Relaxed structures from a DFT study of one Ca atom on free-standing graphene with a six-atom hole (one ring) whose 6 rim atoms are replaced by N

They can include metastable forms and reference structures, such as a clean host or a free molecule. Learned potentials proposed many of the starting structures, and made any amorphous part.

A slab (C60CaN6, net moment 0.6 μB), relaxed in r2SCAN+rVV10:
67
Lattice="14.7285 0 0 -7.3642 12.7552 0 0 0 14" pbc="T T F"
Ca 14.727 0 7
C 3.608 0.729 7.011
C 6.121 0.707 7.014
C 8.605 0.708 7.013
C 11.116 0.73 7.005
N 2.424 1.399 7.008
C 4.877 1.407 7.013
C 7.361 1.414 7.014
C 9.845 1.407 7.009
N 12.297 1.403 7
N -0.002 2.799 6.996
C 2.436 2.763 7.007
C 4.893 2.826 7.013
C 7.361 2.831 7.013
C 9.831 2.827 7.004
C 12.289 2.762 6.995
C -1.174 3.49 6.992
C 1.173 3.492 6.999
C 3.655 3.521 7.01
C 6.127 3.539 7.013
C 8.596 3.54 7.007
C 11.067 3.524 6.996
C -1.222 4.928 6.987
C 1.221 4.927 6.995
C 3.672 4.949 7.006
C 11.053 4.948 6.99
C 6.132 4.962 7.009
C 8.592 4.963 7.001
C -2.45 5.655 6.986
C 0 5.651 6.988
C 2.449 5.655 6.999
C 4.904 5.671 7.007
C 7.361 5.678 7.003
C 9.82 5.672 6.992
C -2.458 7.083 6.986
C 0 7.076 6.988
C 2.457 7.084 6.995
C 4.913 7.1 7.001
C 7.362 7.104 6.997
C 9.812 7.1 6.988
C -3.691 7.807 6.987
C -1.231 7.791 6.987
C 1.23 7.792 6.992
C 3.69 7.806 6.998
C 6.141 7.828 6.999
C 8.584 7.827 6.992
C -3.706 9.231 6.991
C -1.234 9.215 6.993
C 1.235 9.215 6.996
C 3.707 9.233 6.998
C 6.188 9.263 6.997
C 8.536 9.265 6.992
C -2.469 9.928 6.996
C 0 9.924 6.999
C 2.469 9.929 7
C -4.927 9.992 6.994
C 4.926 9.992 6.999
N 7.363 9.955 6.995
C -2.484 11.348 7.005
C 0.001 11.341 7.007
C 2.485 11.348 7.005
N -4.936 11.352 7
N 4.938 11.355 7.001
C -3.754 12.025 7.006
C -1.243 12.047 7.01
C 1.241 12.048 7.01
C 3.754 12.025 7.005
